Relaxed structures: F-43m LiZnP(110) on Fd-3m Ge(110)

1 cell of LiZnP(110) on 1 of Ge(110), with [1-10] along [1-10]; the film is strained by −0.5% and −0.5% in the plane and +0.3% along its normal. The learned potential PET-MAD placed the film on the substrate, for up to three pairs of terminations. DFT then relaxed up to 6 Å on each side of the interface, with the rest of the substrate held and the rest of the film rigid, and the same atoms of each slab alone.

The interface (22 Ge, 2 H, 11 Li, 11 P and 11 Zn atoms), relaxed in r2SCAN+rVV10:
57
Lattice="4.0008 0 0 0 5.658 0 0 0 57.6" pbc="T T F"
H 0.011 1.942 7.001
H 2.002 5.136 6.998
Ge 0.004 2.852 8.243
Ge 2.004 4.229 8.243
Ge 2.004 0.001 10.215
Ge 0.004 1.418 10.214
Ge 0.002 2.829 12.217
Ge 2.003 4.246 12.217
Ge 2 0 14.218
Ge 0 1.415 14.218
Ge 0 2.829 16.218
Ge 2 4.244 16.218
Ge 2 0 18.218
Ge 0 1.415 18.218
Ge 0 2.829 20.219
Ge 2 4.244 20.219
Ge 2 0 22.219
Ge 0 1.415 22.219
Ge 0 2.823 24.23
Ge 2.001 4.236 24.207
Ge 0 1.408 26.239
Ge 2.001 5.657 26.192
Ge 0 2.909 28.189
Ge 2.001 4.387 28.256
Zn 2.002 0.2 30.215
P 0.001 1.618 30.235
Li 2.002 3.023 30.39
Li 0.001 0.253 32.289
Zn 0.001 3.091 32.26
P 2.002 4.512 32.302
Zn 2.002 0.261 34.304
P 0.002 1.675 34.289
Li 2.002 3.099 34.298
Li 0.001 0.266 36.313
Zn 0.002 3.09 36.312
P 2.002 4.505 36.314
Zn 2.002 0.261 38.33
P 0.002 1.676 38.332
Li 2.001 3.095 38.331
Li 0.001 0.266 40.349
Zn 0.002 3.09 40.348
P 2.002 4.505 40.35
Zn 2.002 0.261 42.366
P 0.002 1.676 42.368
Li 2.001 3.095 42.367
Li 0.001 0.266 44.384
Zn 0.002 3.09 44.383
P 2.002 4.505 44.385
Zn 2.002 0.271 46.382
P 0.002 1.682 46.378
Li 2.003 3.102 46.392
Li 0.001 0.226 48.338
Zn 0.003 3.042 48.437
P 2.002 4.469 48.436
Zn 2.001 0.6 50.002
P 0.003 1.695 50.445
Li 2.001 3.171 50.63

The strained slab of F-43m LiZnP(110) alone (11 Li, 11 P and 11 Zn atoms), relaxed in r2SCAN+rVV10:
33
Lattice="4.0008 0 0 0 5.658 0 0 0 33.6" pbc="T T F"
Li 2.001 3.196 6.473
P 0.002 1.694 6.674
Zn 2.002 0.609 7.147
Zn 0.002 3.051 8.685
P 2.003 4.476 8.709
Li 0.002 0.241 8.787
Li 2.002 3.11 10.746
Zn 2.003 0.273 10.764
P 0.002 1.681 10.762
Li 0.002 0.266 12.765
Zn 0.003 3.091 12.764
P 2.003 4.505 12.766
Zn 2.003 0.262 14.782
P 0.003 1.676 14.784
Li 2.002 3.095 14.783
Li 0.002 0.266 16.801
Zn 0.003 3.091 16.8
P 2.003 4.505 16.802
Zn 2.003 0.262 18.818
P 0.003 1.676 18.82
Li 2.002 3.095 18.819
Li 0.002 0.266 20.836
Zn 0.003 3.091 20.835
P 2.003 4.505 20.837
Zn 2.003 0.271 22.834
P 0.003 1.682 22.83
Li 2.004 3.102 22.844
Li 0.002 0.226 24.79
Zn 0.004 3.043 24.889
P 2.003 4.47 24.888
Zn 2.002 0.601 26.454
P 0.004 1.695 26.897
Li 2.002 3.171 27.082
